Relaxed structures: P63/mmc Mg(10-11) on I-4 Ti3Ge(110)

6 cells of Mg(10-11) on 3 of Ti3Ge(110), with [1-10-1] along [1-1-1]; the film is strained by +3.2% and −3.5% in the plane and +0.1% along its normal. The learned potential PET-MAD placed the film on the substrate, for up to three pairs of terminations. DFT then relaxed up to 6 Å on each side of the interface, with the rest of the substrate held and the rest of the film rigid, and the same atoms of each slab alone.

The interface (Ge24Mg60Ti72), relaxed in r2SCAN+rVV10:
156
Lattice="-2.5646 7.2015 0 -12.8227 -7.2015 0 0 0 38.4" pbc="T T F"
Ti -12.754 -3.329 6.877
Ti -7.625 -3.329 6.877
Ti -11.488 1.281 6.936
Ti -6.359 1.281 6.936
Ti -1.23 1.282 6.936
Ti -5.06 3.872 6.877
Ge -11.459 -5.485 7.003
Ge -8.895 1.716 7.003
Ge -3.765 1.716 7.003
Ti -14.124 -0.839 7.376
Ti -8.995 -0.839 7.376
Ti -3.866 -0.839 7.376
Ge -11.575 -1.207 7.619
Ge -6.446 -1.207 7.619
Ge -3.882 5.995 7.619
Ti -10.017 -3.458 8.193
Ti -7.452 3.743 8.193
Ti -2.323 3.744 8.193
Ti -13.021 -4.958 9.341
Ti -12.796 0.738 9.285
Ti -7.667 0.738 9.285
Ti -2.538 0.738 9.285
Ti -10.456 2.244 9.341
Ti -5.327 2.244 9.341
Ti -13.004 -2.225 9.693
Ti -7.875 -2.225 9.693
Ti -5.31 4.976 9.693
Ti -10.217 -0.724 9.797
Ti -5.088 -0.724 9.797
Ti -2.523 6.478 9.797
Ti -10.066 -3.772 10.928
Ti -7.501 3.429 10.928
Ti -2.372 3.429 10.928
Ge -11.665 -5.953 11.369
Ge -9.101 1.248 11.369
Ge -3.972 1.248 11.369
Ge -11.418 -1.766 11.903
Ge -6.289 -1.766 11.903
Ti -11.635 0.836 11.901
Ti -6.506 0.836 11.901
Ti -1.377 0.836 11.901
Ge -3.725 5.435 11.903
Ti -14.01 -1.24 12.305
Ti -8.881 -1.24 12.305
Ti -3.752 -1.24 12.305
Ti -12.86 -3.835 12.426
Ti -7.731 -3.835 12.426
Ti -5.167 3.366 12.426
Ti -10.296 -3.366 13.855
Ti -7.731 3.835 13.855
Ti -2.602 3.835 13.855
Ti -11.446 -5.962 13.977
Ti -8.881 1.24 13.977
Ti -3.752 1.24 13.977
Ti -11.635 -0.836 14.38
Ti -6.506 -0.836 14.38
Ge -11.418 1.766 14.378
Ge -6.289 1.766 14.378
Ge -1.16 1.766 14.378
Ti -3.942 6.366 14.38
Ge -14.226 -1.242 14.907
Ge -9.102 -1.243 14.904
Ge -3.956 -1.239 14.904
Ti -12.631 -3.438 15.353
Ti -7.515 -3.448 15.36
Ti -4.92 3.761 15.35
Ti -12.786 -6.477 16.487
Ti -10.216 0.718 16.514
Ti -5.057 0.702 16.536
Ti -10.43 -4.946 16.603
Ti -7.884 2.242 16.581
Ti -2.717 2.275 16.587
Ti -5.395 -2.266 16.8
Ti -10.474 -2.234 16.898
Ti -2.472 -0.595 16.946
Ti -2.745 4.992 16.931
Ti -12.778 -0.68 16.965
Ti -7.662 -0.653 16.954
Ti -12.617 -3.714 18.133
Ti -4.84 3.475 18.112
Ti -7.446 -3.775 18.177
Ge -6.437 1.335 18.631
Ge -1.34 1.299 18.64
Ge -11.562 1.29 18.68
Ti -11.565 -6.36 18.884
Ge -3.787 -1.718 18.864
Ti -8.947 0.792 18.983
Ti -3.898 0.915 19.095
Ge -8.855 -1.794 19.182
Ge -14.011 -1.675 19.221
Ti -6.306 -1.22 19.19
Ti -11.423 -1.225 19.278
Ti -3.838 5.989 19.348
Ti -10.345 -3.865 19.504
Ti -2.499 3.415 19.524
Ti -7.676 3.408 19.571
Mg -12.816 -5.116 21.108
Mg -10 2.31 21.148
Mg -4.805 3.466 21.182
Mg -4.227 -1.373 21.417
Mg -12.675 0.725 21.433
Mg -6.557 0.907 21.396
Mg -9.817 -0.642 21.619
Mg -7.121 -2.096 21.726
Mg -12.544 -2.303 21.787
Mg -2.74 1.114 21.776
Mg -2.585 6.173 21.869
Mg -9.804 -3.563 22.366
Mg -7.499 3.274 23.204
Mg -1.983 3.655 23.564
Mg -4.95 5.097 23.899
Mg -8.221 0.243 24.008
Mg -11.166 1.346 23.997
Mg -11.82 -4.683 24.067
Mg -5.353 -0.928 24.083
Mg -4.542 1.988 24.204
Mg -13.682 -0.564 24.314
Mg -1.327 0.691 24.402
Mg -7.727 -2.903 24.491
Mg -10.725 -1.664 24.47
Mg -9.818 -4.004 26.413
Mg -12.81 -2.804 26.413
Mg -3.407 -0.403 26.413
Mg -6.399 0.797 26.413
Mg -9.391 1.997 26.413
Mg -2.98 5.598 26.413
Mg -12.223 -5.896 26.836
Mg -5.812 -2.295 26.836
Mg -8.804 -1.095 26.836
Mg -11.796 0.106 26.836
Mg -2.393 2.506 26.836
Mg -5.385 3.706 26.836
Mg -7.896 -3.435 28.819
Mg -10.888 -2.235 28.819
Mg -13.88 -1.035 28.819
Mg -1.485 0.165 28.819
Mg -4.477 1.366 28.819
Mg -7.469 2.566 28.819
Mg -10.325 -5.315 29.273
Mg -13.317 -4.115 29.273
Mg -3.914 -1.714 29.273
Mg -6.906 -0.514 29.273
Mg -9.898 0.686 29.273
Mg -3.487 4.287 29.273
Mg -12.387 -6.48 31.281
Mg -5.976 -2.879 31.281
Mg -8.967 -1.679 31.281
Mg -11.959 -0.478 31.281
Mg -2.556 1.922 31.281
Mg -5.548 3.122 31.281
Mg -8.446 -4.719 31.667
Mg -11.438 -3.519 31.667
Mg -14.43 -2.319 31.667
Mg -2.035 -1.119 31.667
Mg -5.027 0.082 31.667
Mg -8.019 1.282 31.667

The strained slab of P63/mmc Mg(10-11) alone (Mg60), relaxed in r2SCAN+rVV10:
60
Lattice="-2.5646 7.2015 0 -12.8227 -7.2015 0 0 0 24" pbc="T T F"
Mg -7.192 -1.645 6.822
Mg -10.184 -0.445 6.822
Mg -13.176 0.755 6.822
Mg -0.781 1.956 6.822
Mg -3.773 3.156 6.822
Mg -6.765 4.356 6.822
Mg -9.662 -3.481 7.212
Mg -12.654 -2.281 7.212
Mg -3.25 0.119 7.212
Mg -6.242 1.32 7.212
Mg -9.234 2.52 7.212
Mg -2.823 6.121 7.212
Mg -11.715 -4.629 9.259
Mg -5.303 -1.028 9.259
Mg -8.295 0.172 9.259
Mg -11.287 1.372 9.259
Mg -1.884 3.773 9.259
Mg -4.876 4.973 9.259
Mg -7.739 -2.907 9.704
Mg -10.731 -1.706 9.704
Mg -13.723 -0.506 9.704
Mg -1.328 0.694 9.704
Mg -4.319 1.894 9.704
Mg -7.312 3.094 9.704
Mg -9.819 -4.023 11.788
Mg -12.811 -2.823 11.788
Mg -3.408 -0.422 11.788
Mg -6.4 0.778 11.788
Mg -9.392 1.978 11.788
Mg -2.981 5.579 11.788
Mg -12.224 -5.915 12.211
Mg -5.813 -2.314 12.211
Mg -8.805 -1.114 12.211
Mg -11.797 0.087 12.211
Mg -2.393 2.487 12.211
Mg -5.386 3.687 12.211
Mg -7.897 -3.454 14.194
Mg -10.889 -2.254 14.194
Mg -13.881 -1.054 14.194
Mg -1.486 0.146 14.194
Mg -4.478 1.347 14.194
Mg -7.47 2.547 14.194
Mg -10.326 -5.334 14.648
Mg -13.318 -4.134 14.648
Mg -3.915 -1.733 14.648
Mg -6.907 -0.533 14.648
Mg -9.899 0.667 14.648
Mg -3.488 4.268 14.648
Mg -12.388 -6.499 16.656
Mg -5.977 -2.898 16.656
Mg -8.968 -1.698 16.656
Mg -11.96 -0.498 16.656
Mg -2.557 1.903 16.656
Mg -5.549 3.103 16.656
Mg -8.447 -4.739 17.042
Mg -11.439 -3.538 17.042
Mg -14.431 -2.338 17.042
Mg -2.036 -1.138 17.042
Mg -5.028 0.063 17.042
Mg -8.02 1.263 17.042
